Relaxed structures from a DFT study of the etch step (*O)2Si(OH)2 + H2O(g) + H2O(g) → (*O)Si(OH)3 + *OH + H2O(g) (H2O breaking the Si-O back bond, with a second H2O as the proton's relay) on α-quartz SiO2(0001) with 9.7 geminal silanols per nm²

They can include metastable forms, forms that only their symmetry keeps from distorting, and reference structures, such as a clean host or a free molecule. Many lattices were held, and may come from another functional. Learned potentials proposed many of the starting structures, and made any amorphous part.

A slab (32 H, 86 O and 35 Si atoms), relaxed in r2SCAN+rVV10 with the first 56 atoms held:
153
Lattice="12.8783 0 0 -6.4392 11.153 0 0 0 25" pbc="T T F"
O 4.898 0.035 6
H 0.004 0.703 6.009
O 0.299 1.628 6
H 8.283 2.296 6.009
O 8.578 3.221 6
H 3.683 3.89 6.009
O 3.978 4.815 6
H -0.916 5.483 6.009
O -0.621 6.408 6
H 7.363 7.076 6.009
O 7.658 8.001 6
H 2.764 8.669 6.009
O 3.058 9.595 6
H -1.836 10.263 6.009
H 6.634 0.006 6.192
H 2.035 1.599 6.192
H 10.314 3.192 6.192
H 5.714 4.786 6.192
H 1.115 6.379 6.192
H -3.484 7.972 6.192
H 4.794 9.565 6.192
O 7.541 0.274 6.441
O 2.942 1.867 6.441
O -1.658 3.46 6.441
O 6.621 5.053 6.441
O 2.022 6.647 6.441
O -2.578 8.24 6.441
O 5.701 9.833 6.441
Si 4.106 0.968 7.098
Si -0.493 2.562 7.098
Si 7.786 4.155 7.098
Si 3.187 5.748 7.098
Si -1.413 7.341 7.098
Si 6.866 8.935 7.098
Si 2.267 10.528 7.098
O 9.677 0.513 7.697
O 5.077 2.107 7.697
O 0.478 3.7 7.697
O 8.757 5.293 7.697
O 4.157 6.887 7.697
O -0.442 8.48 7.697
O -5.042 10.073 7.697
O -0.869 1.538 8.291
O 7.41 3.131 8.291
O 2.81 4.724 8.291
O -1.789 6.317 8.291
O 6.49 7.911 8.291
O 1.891 9.504 8.291
O -2.709 11.097 8.291
Si 10.744 0.739 8.89
Si 6.144 2.333 8.89
Si 1.545 3.926 8.89
Si -3.054 5.519 8.89
Si 5.225 7.113 8.89
Si 0.625 8.706 8.89
Si -3.974 10.299 8.89
O 10.323 4.091 9.447
O 4.807 10.468 9.45
O 6.588 0.91 9.503
O 2.043 2.526 9.517
O 5.679 5.686 9.48
O 1.102 7.297 9.507
O -3.501 8.88 9.49
O 10.052 1.559 10.09
O 5.465 3.163 10.1
O 0.846 4.775 10.083
O 9.164 6.348 10.105
O 4.527 7.937 10.085
O -0.064 9.546 10.097
O -4.638 11.148 10.096
Si 1.767 1.481 10.722
Si 10.012 3.067 10.655
Si 5.403 4.659 10.695
Si 0.821 6.26 10.718
Si -3.767 7.846 10.705
Si 4.484 9.442 10.652
Si -0.111 11.034 10.723
O 8.536 3.311 11.256
O 7.631 8.026 11.338
O 3.018 9.69 11.264
O 0.3 1.696 11.368
O 3.951 4.833 11.381
O -0.614 6.512 11.418
O 4.896 0.084 11.454
O 7.475 0.13 11.836
O -1.757 3.286 11.806
O 6.543 4.92 11.812
O 1.966 6.463 11.845
O -2.641 8.104 11.84
O 5.597 9.651 11.802
O 2.893 1.693 11.874
Si 7.872 4.234 12.403
Si 6.902 8.962 12.435
Si 2.358 10.586 12.436
Si -0.443 2.628 12.461
Si 3.244 5.747 12.516
Si -1.339 7.439 12.535
Si 4.171 0.997 12.579
O 9.87 0.526 12.942
O 8.952 5.319 12.903
O -4.915 10.086 12.894
O 0.579 3.77 12.953
O 4.322 6.827 13.033
O -0.302 8.536 13.104
O 5.226 2.057 13.184
O 7.485 3.358 13.693
O 1.988 9.676 13.708
O -0.863 1.785 13.776
O 2.779 4.89 13.81
O -1.825 6.588 13.821
O 6.48 8.145 13.764
O 3.639 0.14 13.867
Si -3.073 5.653 14.244
Si 10.76 0.879 14.252
Si 6.315 2.454 14.33
Si 1.453 4.089 14.282
Si 5.254 7.228 14.295
Si 0.723 8.873 14.326
Si -4.11 10.403 14.255
O 7.108 1.214 14.988
H 1.515 1.905 15.034
O -2.338 4.402 14.957
O 6.036 6.006 15.012
O 1.415 7.595 15.033
O -3.544 9.119 15.047
O 5.059 10.769 14.955
O 1.952 2.782 15.084
H 10.142 3.525 15.142
H -3.897 8.197 15.073
H 4.647 9.901 15.15
O 1.381 0.18 15.208
H 6.78 0.285 15.159
O 0.569 5.084 15.235
H 5.679 5.119 15.244
H 7.871 6.277 15.223
O 8.823 6.514 15.23
H 0.984 6.72 15.168
H -6.007 11.083 15.231
H 8.882 1.557 15.263
O 9.842 1.765 15.266
H -0.385 4.884 15.272
H 3.385 7.936 15.307
O 4.342 8.133 15.307
O 5.588 3.401 15.444
O 0.035 9.908 15.36
H 3.978 1.016 15.63
H 4.988 2.889 16.027
H -0.675 9.743 16.063
O 4.015 1.423 16.513
H 3.163 1.886 16.55
H -2.568 9.459 16.537
O -1.83 9.762 17.101
H -2.033 10.694 17.283

A slab (32 H, 86 O and 35 Si atoms), relaxed in r2SCAN+rVV10 with the first 56 atoms held:
153
Lattice="12.8783 0 0 -6.4392 11.153 0 0 0 25" pbc="T T F"
O 4.898 0.035 6
H 0.004 0.703 6.009
O 0.299 1.628 6
H 8.283 2.296 6.009
O 8.578 3.221 6
H 3.683 3.89 6.009
O 3.978 4.815 6
H -0.916 5.483 6.009
O -0.621 6.408 6
H 7.363 7.076 6.009
O 7.658 8.001 6
H 2.764 8.669 6.009
O 3.058 9.595 6
H -1.836 10.263 6.009
H 6.634 0.006 6.192
H 2.035 1.599 6.192
H 10.314 3.192 6.192
H 5.714 4.786 6.192
H 1.115 6.379 6.192
H -3.484 7.972 6.192
H 4.794 9.565 6.192
O 7.541 0.274 6.441
O 2.942 1.867 6.441
O -1.658 3.46 6.441
O 6.621 5.053 6.441
O 2.022 6.647 6.441
O -2.578 8.24 6.441
O 5.701 9.833 6.441
Si 4.106 0.968 7.098
Si -0.493 2.562 7.098
Si 7.786 4.155 7.098
Si 3.187 5.748 7.098
Si -1.413 7.341 7.098
Si 6.866 8.935 7.098
Si 2.267 10.528 7.098
O 9.677 0.513 7.697
O 5.077 2.107 7.697
O 0.478 3.7 7.697
O 8.757 5.293 7.697
O 4.157 6.887 7.697
O -0.442 8.48 7.697
O -5.042 10.073 7.697
O -0.869 1.538 8.291
O 7.41 3.131 8.291
O 2.81 4.724 8.291
O -1.789 6.317 8.291
O 6.49 7.911 8.291
O 1.891 9.504 8.291
O -2.709 11.097 8.291
Si 10.744 0.739 8.89
Si 6.144 2.333 8.89
Si 1.545 3.926 8.89
Si -3.054 5.519 8.89
Si 5.225 7.113 8.89
Si 0.625 8.706 8.89
Si -3.974 10.299 8.89
O 10.345 4.098 9.449
O 4.77 10.458 9.439
O 6.595 0.911 9.5
O 2.037 2.515 9.5
O 5.674 5.677 9.471
O 1.108 7.304 9.529
O -3.504 8.875 9.469
O 10.041 1.56 10.082
O 5.478 3.157 10.113
O 0.867 4.767 10.089
O 9.137 6.354 10.096
O 4.578 7.944 10.115
O -0.074 9.543 10.09
O -4.637 11.141 10.1
Si 10.001 3.067 10.642
Si 1.742 1.477 10.704
Si 5.416 4.661 10.698
Si 0.844 6.247 10.729
Si -3.752 7.859 10.706
Si 4.554 9.456 10.687
Si -0.094 11.026 10.711
O 8.52 3.341 11.207
O 0.275 1.705 11.336
O 4.909 0.093 11.445
O 3.966 4.82 11.391
O -0.591 6.441 11.433
O 7.713 8.121 11.432
O 3.1 9.65 11.375
O -2.547 8.094 11.749
O 5.726 9.777 11.738
O 7.496 0.096 11.82
O -1.799 3.251 11.827
O 6.549 4.933 11.822
O 2.877 1.711 11.851
O 1.98 6.436 11.869
Si 7.883 4.235 12.389
Si 4.167 1.035 12.512
Si -0.472 2.601 12.454
Si 3.257 5.714 12.538
Si -1.33 7.391 12.515
Si 7.005 9.127 12.501
Si 2.365 10.572 12.477
O 0.536 3.764 12.93
O 8.969 5.291 12.933
O 9.832 0.551 12.985
O -4.873 10.275 13.033
O 4.308 6.789 13.093
O -0.293 8.5 13.069
O 5.181 2.085 13.197
O 7.51 3.286 13.633
O 6.37 8.304 13.742
O -0.834 1.725 13.771
O 2.783 4.8 13.802
O -1.807 6.55 13.812
O 1.927 9.723 13.78
O 3.669 0.174 13.878
Si 1.417 4.064 14.247
Si -2.981 5.52 14.249
Si 10.769 0.851 14.271
Si 6.312 2.469 14.316
Si 5.267 7.292 14.299
O -3.82 8.538 14.289
Si 0.661 8.872 14.324
Si -3.991 10.154 14.505
H 3.934 0.752 14.719
O -2.104 4.258 14.775
O 7.044 1.215 15.015
H 1.241 1.914 15.008
O 1.843 2.678 15.007
O 6.137 6.118 15.002
H -3.503 8 15.023
O 5.014 10.722 14.965
H 10.347 3.437 15.108
O 1.36 7.621 15.074
H 6.674 0.313 15.18
H -0.386 4.841 15.235
O 0.573 5.049 15.236
H 5.799 5.224 15.219
H 0.949 6.736 15.189
H 4.601 9.852 15.157
H -6.02 10.847 15.186
H 8.937 1.589 15.315
O 9.899 1.763 15.314
H 8.028 6.184 15.3
H 3.357 7.91 15.319
O 4.308 8.122 15.342
O -0.163 9.864 15.329
O 5.668 3.511 15.403
O 8.987 6.086 15.467
H -1.126 9.765 15.535
O -5.089 10.939 15.466
H 3.136 1.986 15.853
O -2.816 10.114 15.908
O 3.988 1.504 15.992
H 5.075 3.064 16.024
H 3.781 0.64 16.425
H -3.22 9.649 16.647

A slab (32 H, 86 O and 35 Si atoms), relaxed in r2SCAN+rVV10 with the first 56 atoms held:
153
Lattice="12.8783 0 0 -6.4392 11.153 0 0 0 25" pbc="T T F"
O 4.898 0.035 6
H 0.004 0.703 6.009
O 0.299 1.628 6
H 8.283 2.296 6.009
O 8.578 3.221 6
H 3.683 3.89 6.009
O 3.978 4.815 6
H -0.916 5.483 6.009
O -0.621 6.408 6
H 7.363 7.076 6.009
O 7.658 8.001 6
H 2.764 8.669 6.009
O 3.058 9.595 6
H -1.836 10.263 6.009
H 6.634 0.006 6.192
H 2.035 1.599 6.192
H 10.314 3.192 6.192
H 5.714 4.786 6.192
H 1.115 6.379 6.192
H -3.484 7.972 6.192
H 4.794 9.565 6.192
O 7.541 0.274 6.441
O 2.942 1.867 6.441
O -1.658 3.46 6.441
O 6.621 5.053 6.441
O 2.022 6.647 6.441
O -2.578 8.24 6.441
O 5.701 9.833 6.441
Si 4.106 0.968 7.098
Si -0.493 2.562 7.098
Si 7.786 4.155 7.098
Si 3.187 5.748 7.098
Si -1.413 7.341 7.098
Si 6.866 8.935 7.098
Si 2.267 10.528 7.098
O 9.677 0.513 7.697
O 5.077 2.107 7.697
O 0.478 3.7 7.697
O 8.757 5.293 7.697
O 4.157 6.887 7.697
O -0.442 8.48 7.697
O -5.042 10.073 7.697
O -0.869 1.538 8.291
O 7.41 3.131 8.291
O 2.81 4.724 8.291
O -1.789 6.317 8.291
O 6.49 7.911 8.291
O 1.891 9.504 8.291
O -2.709 11.097 8.291
Si 10.744 0.739 8.89
Si 6.144 2.333 8.89
Si 1.545 3.926 8.89
Si -3.054 5.519 8.89
Si 5.225 7.113 8.89
Si 0.625 8.706 8.89
Si -3.974 10.299 8.89
O -3.457 8.871 9.421
O 6.636 0.919 9.48
O 2.029 2.513 9.501
O 10.318 4.099 9.467
O 5.662 5.677 9.474
O 1.071 7.297 9.544
O 4.804 10.49 9.511
O 10.01 1.563 10.065
O 5.46 3.158 10.099
O 0.816 4.754 10.069
O 9.147 6.364 10.09
O 4.587 7.954 10.114
O -0.07 9.559 10.082
O -4.616 11.127 10.124
Si 1.769 1.477 10.718
Si 9.975 3.058 10.652
Si 5.38 4.654 10.692
Si 0.759 6.226 10.72
Si -3.743 7.877 10.657
Si 4.543 9.449 10.722
Si -0.083 11.049 10.698
O 8.503 3.327 11.256
O 7.69 8.173 11.29
O 4.929 0.169 11.403
O 0.291 1.666 11.356
O 3.915 4.823 11.352
O -0.697 6.422 11.402
O 3.075 9.631 11.37
O 7.512 0.108 11.81
O -1.806 3.222 11.82
O 6.511 4.934 11.818
O -2.617 8.136 11.782
O 2.895 1.731 11.854
O 1.867 6.373 11.886
O 5.667 9.689 11.869
Si 7.864 4.279 12.392
Si 4.236 1.114 12.521
Si -0.479 2.574 12.45
Si 3.157 5.648 12.519
Si -1.369 7.418 12.492
Si 6.923 8.89 12.511
Si 2.36 10.564 12.479
O 0.511 3.743 12.934
O 8.954 5.375 12.855
O 9.867 0.5 12.995
O 5.272 2.273 13.013
O -0.253 8.473 12.978
O 4.136 6.751 13.121
O -4.966 9.813 13.399
O 6.411 7.776 13.538
O 7.517 3.448 13.733
O 3.864 0.247 13.834
O -0.853 1.733 13.782
O 2.746 4.723 13.786
O -1.895 6.686 13.842
O 1.915 9.722 13.783
Si -3.085 5.654 14.22
Si 10.752 0.873 14.297
Si 6.304 2.517 14.251
Si 1.372 4.034 14.267
Si 5.157 7.141 14.302
Si 0.632 8.87 14.276
H 3.894 0.696 14.703
O 7.044 1.201 14.831
O -2.258 4.398 14.826
H 6.62 0.331 15.019
H 1.391 1.817 15.003
Si -4.669 9.83 15.006
O 1.784 2.711 15.107
H 10.211 3.536 15.064
O 1.313 7.652 15.085
H -1.261 9.785 15.103
O 4.994 10.813 15.114
H 8.882 1.634 15.234
H -0.431 4.895 15.21
O 0.53 5.081 15.198
O 5.854 5.97 15.172
H 7.841 6.016 15.232
H 0.922 6.755 15.181
H 3.372 8.076 15.222
O 4.336 8.214 15.236
O -0.29 9.85 15.212
H 4.668 9.888 15.216
O 9.838 1.837 15.255
H 5.534 5.053 15.328
O 8.768 6.319 15.306
O 5.573 3.368 15.437
O -3.107 9.431 15.369
O 1.318 0.156 15.557
H 0.345 0.11 15.671
H 7.56 7.895 15.879
H -3.103 8.646 15.931
O 7.296 8.822 15.906
H 3.031 2.039 16.039
H 4.996 2.825 16.014
O 3.853 1.557 16.295
H 3.606 0.951 17.001

A slab (32 H, 86 O and 35 Si atoms), relaxed in r2SCAN+rVV10 with the first 56 atoms held:
153
Lattice="12.8783 0 0 -6.4392 11.153 0 0 0 25" pbc="T T F"
O 4.898 0.035 6
H 0.004 0.703 6.009
O 0.299 1.628 6
H 8.283 2.296 6.009
O 8.578 3.221 6
H 3.683 3.89 6.009
O 3.978 4.815 6
H -0.916 5.483 6.009
O -0.621 6.408 6
H 7.363 7.076 6.009
O 7.658 8.001 6
H 2.764 8.669 6.009
O 3.058 9.595 6
H -1.836 10.263 6.009
H 6.634 0.006 6.192
H 2.035 1.599 6.192
H 10.314 3.192 6.192
H 5.714 4.786 6.192
H 1.115 6.379 6.192
H -3.484 7.972 6.192
H 4.794 9.565 6.192
O 7.541 0.274 6.441
O 2.942 1.867 6.441
O -1.658 3.46 6.441
O 6.621 5.053 6.441
O 2.022 6.647 6.441
O -2.578 8.24 6.441
O 5.701 9.833 6.441
Si 4.106 0.968 7.098
Si -0.493 2.562 7.098
Si 7.786 4.155 7.098
Si 3.187 5.748 7.098
Si -1.413 7.341 7.098
Si 6.866 8.935 7.098
Si 2.267 10.528 7.098
O 9.677 0.513 7.697
O 5.077 2.107 7.697
O 0.478 3.7 7.697
O 8.757 5.293 7.697
O 4.157 6.887 7.697
O -0.442 8.48 7.697
O -5.042 10.073 7.697
O -0.869 1.538 8.291
O 7.41 3.131 8.291
O 2.81 4.724 8.291
O -1.789 6.317 8.291
O 6.49 7.911 8.291
O 1.891 9.504 8.291
O -2.709 11.097 8.291
Si 10.744 0.739 8.89
Si 6.144 2.333 8.89
Si 1.545 3.926 8.89
Si -3.054 5.519 8.89
Si 5.225 7.113 8.89
Si 0.625 8.706 8.89
Si -3.974 10.299 8.89
O 6.638 0.905 9.452
O 1.998 2.498 9.478
O 10.301 4.112 9.511
O 5.696 5.692 9.49
O 1.128 7.282 9.451
O -3.516 8.879 9.496
O 4.797 10.491 9.517
O 10.044 1.589 10.083
O 5.482 3.162 10.104
O 0.848 4.75 10.086
O 9.133 6.36 10.094
O 4.561 7.96 10.096
O -0.066 9.526 10.091
O -4.654 11.128 10.101
Si 1.724 1.471 10.694
Si 10.018 3.073 10.72
Si 5.425 4.659 10.704
Si 0.804 6.254 10.653
Si -3.79 7.85 10.715
Si 4.524 9.446 10.723
Si -0.111 11.032 10.66
O 4.856 0.117 11.271
O 3.945 4.84 11.336
O -0.665 6.501 11.261
O 0.272 1.646 11.38
O 8.583 3.328 11.421
O 7.651 8.068 11.424
O 3.052 9.651 11.366
O 7.443 0.1 11.807
O 2.865 1.736 11.809
O 6.549 4.913 11.843
O 1.912 6.462 11.807
O -2.651 8.088 11.84
O -1.719 3.268 11.853
O 5.646 9.666 11.875
Si 4.186 1.044 12.412
Si 3.22 5.774 12.439
Si -1.329 7.39 12.435
Si -0.436 2.555 12.517
Si 7.852 4.252 12.537
Si 2.312 10.582 12.461
Si 6.931 8.963 12.568
O 5.268 2.129 12.911
O 4.276 6.896 12.902
O -0.26 8.483 12.949
O 9.787 0.559 12.957
O 0.636 3.636 13.04
O 8.878 5.356 13.111
O -4.892 10.03 13.164
O 3.785 0.18 13.706
O -1.695 6.472 13.704
O -0.896 1.691 13.812
O 7.372 3.396 13.823
O 2.797 4.952 13.764
O 6.417 8.08 13.829
O 1.885 9.748 13.778
Si 6.124 2.464 14.249
Si 5.107 7.229 14.247
Si 10.661 0.885 14.279
Si 1.571 4.038 14.298
Si -2.969 5.685 14.328
Si 0.63 8.841 14.256
Si -3.831 10.423 14.332
O 6.861 1.212 14.963
O 2.348 2.818 15.023
O -2.285 4.399 15.03
O 1.373 7.586 14.966
O -3.026 9.199 15.005
H 4.316 9.827 15.01
H 6.461 0.334 15.14
H 5.295 5.027 15.089
O 5.635 5.952 15.075
H -3.335 8.259 15.146
O 4.727 10.725 15.083
H 1.997 1.921 15.232
O 9.772 1.863 15.244
H 4.192 3.089 15.228
O 5.145 3.322 15.241
H 10.164 3.525 15.162
H 0.966 6.714 15.154
H 3.211 7.928 15.212
O 4.157 8.184 15.185
H 8.816 1.666 15.264
H -0.299 4.752 15.299
O 0.657 4.945 15.309
H -1.253 9.532 15.254
O -0.289 9.731 15.268
O 1.875 0.221 15.435
O -3.622 6.734 15.365
H 8.474 6.701 16.002
H -5.154 10.917 16.078
H 5.843 10.205 16.313
H 6.568 6.554 16.519
H 7.063 7.956 16.943
O 6.591 9.909 16.884
O 7.291 7.011 16.989
H 6.347 10.156 17.783

A slab (32 H, 86 O and 35 Si atoms), relaxed in r2SCAN+rVV10 with the first 56 atoms held:
153
Lattice="12.8783 0 0 -6.4392 11.153 0 0 0 25" pbc="T T F"
O 4.898 0.035 6
H 0.004 0.703 6.009
O 0.299 1.628 6
H 8.283 2.296 6.009
O 8.578 3.221 6
H 3.683 3.89 6.009
O 3.978 4.815 6
H -0.916 5.483 6.009
O -0.621 6.408 6
H 7.363 7.076 6.009
O 7.658 8.001 6
H 2.764 8.669 6.009
O 3.058 9.595 6
H -1.836 10.263 6.009
H 6.634 0.006 6.192
H 2.035 1.599 6.192
H 10.314 3.192 6.192
H 5.714 4.786 6.192
H 1.115 6.379 6.192
H -3.484 7.972 6.192
H 4.794 9.565 6.192
O 7.541 0.274 6.441
O 2.942 1.867 6.441
O -1.658 3.46 6.441
O 6.621 5.053 6.441
O 2.022 6.647 6.441
O -2.578 8.24 6.441
O 5.701 9.833 6.441
Si 4.106 0.968 7.098
Si -0.493 2.562 7.098
Si 7.786 4.155 7.098
Si 3.187 5.748 7.098
Si -1.413 7.341 7.098
Si 6.866 8.935 7.098
Si 2.267 10.528 7.098
O 9.677 0.513 7.697
O 5.077 2.107 7.697
O 0.478 3.7 7.697
O 8.757 5.293 7.697
O 4.157 6.887 7.697
O -0.442 8.48 7.697
O -5.042 10.073 7.697
O -0.869 1.538 8.291
O 7.41 3.131 8.291
O 2.81 4.724 8.291
O -1.789 6.317 8.291
O 6.49 7.911 8.291
O 1.891 9.504 8.291
O -2.709 11.097 8.291
Si 10.744 0.739 8.89
Si 6.144 2.333 8.89
Si 1.545 3.926 8.89
Si -3.054 5.519 8.89
Si 5.225 7.113 8.89
Si 0.625 8.706 8.89
Si -3.974 10.299 8.89
O 6.631 0.907 9.465
O 2.016 2.518 9.522
O 10.298 4.107 9.507
O 5.689 5.685 9.473
O 1.09 7.282 9.475
O -3.499 8.883 9.49
O 4.816 10.473 9.459
O 10.065 1.568 10.094
O 5.467 3.155 10.101
O 0.851 4.769 10.091
O 9.147 6.372 10.096
O 4.544 7.945 10.092
O -0.066 9.529 10.092
O -4.658 11.134 10.094
Si 1.731 1.467 10.721
Si 10.021 3.059 10.709
Si 5.417 4.656 10.687
Si 0.821 6.263 10.698
Si -3.764 7.864 10.716
Si 4.499 9.449 10.666
Si -0.125 11.031 10.669
O 4.843 0.101 11.284
O 3.018 9.7 11.254
O 0.266 1.658 11.377
O 8.549 3.249 11.351
O 3.959 4.844 11.354
O -0.605 6.498 11.42
O 7.675 8.11 11.418
O 7.412 0.095 11.835
O 6.564 4.908 11.798
O 1.983 6.51 11.793
O -2.615 8.114 11.831
O 5.595 9.669 11.835
O 2.848 1.669 11.879
O -1.73 3.273 11.851
Si 2.32 10.584 12.409
Si 4.164 0.951 12.479
Si -0.441 2.562 12.518
Si 7.851 4.2 12.457
Si 3.262 5.799 12.458
Si -1.326 7.437 12.528
Si 6.908 9.028 12.514
O 9.78 0.574 12.907
O 8.951 5.272 12.946
O 4.356 6.875 12.95
O 5.23 2.031 13.024
O 0.639 3.635 13.048
O -0.285 8.527 13.096
O -4.989 10.179 13.067
O 1.995 9.671 13.696
O -2.665 11.148 13.722
O -0.914 1.696 13.804
O 7.373 3.388 13.767
O 2.792 4.99 13.771
O -1.825 6.596 13.816
O 6.463 8.17 13.814
Si 10.626 0.902 14.247
Si 6.148 2.464 14.287
Si 1.575 4.062 14.301
Si -3.054 5.648 14.261
Si 5.231 7.225 14.266
Si 0.743 8.852 14.316
Si -4 10.461 14.325
O 6.933 1.274 15.046
O -2.303 4.423 14.997
O 5.987 5.981 14.976
O 1.439 7.556 14.995
H -3.908 8.198 15.026
H 4.293 9.84 15.002
O 2.373 2.878 15.05
H 5.583 5.1 15.148
O 4.671 10.742 15.06
H 6.624 0.348 15.206
H 8.785 1.689 15.247
O 9.742 1.895 15.196
H 2.032 1.964 15.234
H 10.162 3.541 15.15
H 7.876 6.268 15.197
O 8.824 6.513 15.23
H 1.009 6.688 15.161
O -3.604 9.126 15.152
H 4.254 3.201 15.253
O 5.216 3.387 15.267
H -0.314 4.787 15.278
O 0.642 4.979 15.289
H 3.316 7.819 15.275
O 4.263 8.073 15.278
O 1.804 0.37 15.374
O 0.054 9.849 15.391
H -0.587 9.498 16.076
H -5.266 11.15 16.06
H 5.741 10.579 16.434
H -2.498 9.008 16.476
O -1.703 8.914 17.047
O 6.513 10.519 17.038
H 6.625 9.579 17.213
H -1.883 9.404 17.854

A slab (32 H, 86 O and 35 Si atoms), relaxed in r2SCAN+rVV10 with the first 56 atoms held:
153
Lattice="12.8783 0 0 -6.4392 11.153 0 0 0 25" pbc="T T F"
O 4.898 0.035 6
H 0.004 0.703 6.009
O 0.299 1.628 6
H 8.283 2.296 6.009
O 8.578 3.221 6
H 3.683 3.89 6.009
O 3.978 4.815 6
H -0.916 5.483 6.009
O -0.621 6.408 6
H 7.363 7.076 6.009
O 7.658 8.001 6
H 2.764 8.669 6.009
O 3.058 9.595 6
H -1.836 10.263 6.009
H 6.634 0.006 6.192
H 2.035 1.599 6.192
H 10.314 3.192 6.192
H 5.714 4.786 6.192
H 1.115 6.379 6.192
H -3.484 7.972 6.192
H 4.794 9.565 6.192
O 7.541 0.274 6.441
O 2.942 1.867 6.441
O -1.658 3.46 6.441
O 6.621 5.053 6.441
O 2.022 6.647 6.441
O -2.578 8.24 6.441
O 5.701 9.833 6.441
Si 4.106 0.968 7.098
Si -0.493 2.562 7.098
Si 7.786 4.155 7.098
Si 3.187 5.748 7.098
Si -1.413 7.341 7.098
Si 6.866 8.935 7.098
Si 2.267 10.528 7.098
O 9.677 0.513 7.697
O 5.077 2.107 7.697
O 0.478 3.7 7.697
O 8.757 5.293 7.697
O 4.157 6.887 7.697
O -0.442 8.48 7.697
O -5.042 10.073 7.697
O -0.869 1.538 8.291
O 7.41 3.131 8.291
O 2.81 4.724 8.291
O -1.789 6.317 8.291
O 6.49 7.911 8.291
O 1.891 9.504 8.291
O -2.709 11.097 8.291
Si 10.744 0.739 8.89
Si 6.144 2.333 8.89
Si 1.545 3.926 8.89
Si -3.054 5.519 8.89
Si 5.225 7.113 8.89
Si 0.625 8.706 8.89
Si -3.974 10.299 8.89
O 6.657 0.912 9.451
O 2.004 2.498 9.476
O 10.308 4.112 9.513
O 5.691 5.685 9.473
O 1.068 7.28 9.494
O -3.511 8.877 9.482
O 4.793 10.479 9.494
O 10.061 1.574 10.089
O 5.467 3.156 10.099
O 0.864 4.754 10.101
O 9.131 6.365 10.089
O 4.57 7.955 10.106
O -0.068 9.539 10.083
O -4.644 11.13 10.105
Si 1.736 1.476 10.697
Si 10.03 3.061 10.712
Si 5.425 4.657 10.69
Si 0.809 6.246 10.709
Si -3.767 7.856 10.708
Si 4.536 9.45 10.715
Si -0.1 11.041 10.657
O 4.871 0.15 11.266
O 0.282 1.657 11.377
O 8.563 3.258 11.363
O 3.965 4.851 11.353
O -0.629 6.419 11.428
O 7.689 8.097 11.44
O 3.072 9.656 11.375
O 7.449 0.092 11.811
O 2.875 1.748 11.814
O 6.571 4.906 11.803
O 1.973 6.5 11.802
O -2.598 8.097 11.797
O 5.673 9.699 11.845
O -1.718 3.257 11.855
Si 4.206 1.07 12.413
Si -0.427 2.555 12.522
Si 7.87 4.219 12.463
Si 3.266 5.804 12.457
Si -1.347 7.389 12.515
Si 2.319 10.581 12.466
Si 6.97 9.035 12.55
O 5.279 2.162 12.922
O 8.965 5.303 12.942
O 4.357 6.887 12.942
O 9.778 0.571 12.965
O 0.654 3.629 13.049
O -0.258 8.471 13.004
O -4.867 10.132 13.114
O 3.828 0.187 13.702
O -0.88 1.668 13.804
O 7.416 3.414 13.792
O 2.808 4.99 13.774
O -1.85 6.611 13.841
O 6.465 8.188 13.836
O 1.901 9.744 13.785
Si 6.159 2.498 14.245
Si 10.673 0.874 14.276
Si 1.584 4.069 14.301
Si -3.022 5.582 14.276
Si 5.226 7.243 14.262
Si 0.649 8.85 14.292
Si -3.833 10.491 14.325
O -2.143 4.344 14.852
O 6.892 1.243 14.958
O 5.962 5.992 14.979
O 1.393 7.604 15.015
O -3.112 9.224 15.021
H 4.337 9.8 15.013
H 6.486 0.37 15.141
O 2.377 2.88 15.057
H 10.303 3.507 15.135
H 5.552 5.113 15.142
O 4.733 10.701 15.065
H 2.039 1.97 15.239
H 4.259 3.187 15.241
O 5.219 3.384 15.249
H -0.312 4.785 15.228
H 7.875 6.079 15.176
H 0.985 6.727 15.185
H 3.287 7.85 15.237
H 8.857 1.681 15.294
O 9.818 1.85 15.275
O 0.645 4.984 15.282
O 4.236 8.095 15.254
H -1.234 9.573 15.265
O -0.271 9.76 15.289
O 1.863 0.315 15.398
O 8.823 6.132 15.41
H -3.532 8.854 15.858
H -5.198 11.075 16.057
H 5.786 10.412 16.369
H 8.552 7.378 16.804
O 6.542 10.255 16.984
H 7.721 8.663 17.143
O -4.264 8.284 17.151
H 6.283 10.626 17.833
